Relaxed surfaces of SnMo5O8 (P21/c)

Miller indices refer to the conventional cell with roughly a = 7.5 Å, b = 9.3 Å, c = 10.0 Å, beta = 109.7°. A slab's termination, or an adsorbate's site, needn't be the most stable one. Unless it was free, the lattice is the bulk crystal's, which may come from another functional.

A (011) slab (40 Mo, 64 O and 8 Sn atoms), relaxed in r2SCAN:
112
Lattice="7.5037 0 0 3.3766 13.23 0 0 0 27.7259" pbc="T T F"
O 6.578 12.935 7.495
Sn 5.767 10.166 7.621
O 3.486 6.044 7.837
Sn 7.634 3.072 8.053
O 9.391 12.295 8.231
O 6.144 5.249 8.313
O 4.098 8.804 8.255
O 2.126 2.222 8.365
Mo 5.063 7.004 8.441
Mo 1.93 0.325 8.642
O 6.616 8.33 8.749
O 4.919 1.609 8.779
O 4.561 11.646 8.838
O 8.705 4.819 9.027
Mo 7.525 6.537 9.027
Mo 7.816 12.876 9.145
O 7.146 10.904 9.238
O 7.553 1.024 9.439
O 9.264 7.607 9.397
Mo 2.979 5.873 9.66
O 3.914 4.097 9.783
Mo 10.318 12.245 9.928
Mo 3.375 2.121 10.038
Mo 3.506 8.494 10.083
O 9.926 10.291 10.145
O 6.66 3.413 10.224
Mo 5.542 5.133 10.293
Mo 5.796 1.446 10.577
Mo 5.746 11.586 10.572
O 5.03 9.614 10.738
Mo 6.094 7.908 10.784
Mo 8.127 4.598 10.988
Mo 8.22 10.944 11.047
O 1.698 2.774 11.057
Mo 1.243 0.793 11.22
Mo 8.674 7.169 11.445
O 7.73 8.95 11.367
O 2.37 5.422 11.719
O 4.038 12.027 11.723
O 4.382 2.118 11.841
Mo 3.821 0.152 11.918
Mo 4.119 6.537 12.113
O 2.907 8.244 12.051
O 7.008 1.42 12.298
O 5.059 4.74 12.261
O 6.711 11.419 12.339
Mo 9.756 12.721 12.515
Mo 6.555 6.036 12.745
O 5.554 7.821 12.739
O 7.642 4.229 12.885
O 9.301 10.802 12.854
O 2.202 0.749 13.004
O 8.239 7.012 13.389
Sn 3.845 9.762 13.487
O 4.878 0.085 13.651
Sn 6.075 2.878 13.814
Sn 2.179 3.557 13.912
O 3.376 6.35 14.075
Sn 7.786 9.903 14.238
O 3.392 12.653 14.337
O 6.052 5.686 14.722
O 0.612 2.207 14.841
O 2.33 8.863 14.872
Mo 1.699 0.399 14.981
O 6.077 11.844 14.987
Mo 1.875 6.944 15.211
O 8.75 5.016 15.428
O 4.92 8.247 15.386
O 3.195 1.696 15.465
Mo 7.512 13.128 15.612
O 8.724 11.421 15.674
Mo 4.433 6.284 15.807
O 3.873 4.317 15.885
O 5.884 1.013 16.006
O 7.593 7.638 16.003
Mo 10.46 12.497 16.281
O 3.901 10.715 16.359
Mo 7.011 5.642 16.506
Mo 7.631 1.838 16.738
O 6.556 3.661 16.669
Mo 3.411 8.721 16.679
Mo 5.537 11.757 16.942
O 6.601 10.051 16.988
Mo 2.458 4.989 17.149
Mo 5.885 8.079 17.154
Mo 2.712 1.302 17.433
O 1.594 3.022 17.502
O 9.208 9.375 17.581
Mo 8.125 11.171 17.643
Mo 4.879 4.315 17.688
Mo 8.817 7.42 17.798
O 4.34 2.339 17.943
Mo 5.275 0.562 18.066
O 8.205 5.411 18.287
O 9.87 12.058 18.329
O 4.485 8.761 18.488
Mo 3.815 6.789 18.581
O 7.053 1.616 18.699
Mo 4.106 13.128 18.699
O 3.336 4.826 18.947
O 7.07 8.019 18.888
O 5.014 11.335 18.977
Mo 6.324 6.111 19.083
Mo 6.568 12.662 19.285
O 2.11 1.187 19.413
O 6.128 4.213 19.36
O 2.24 7.37 19.495
O 7.533 10.861 19.471
Sn 8.124 3.363 19.673
O 4.768 0.391 19.888
Sn 5.864 9.499 20.105
O 5.053 6.73 20.231
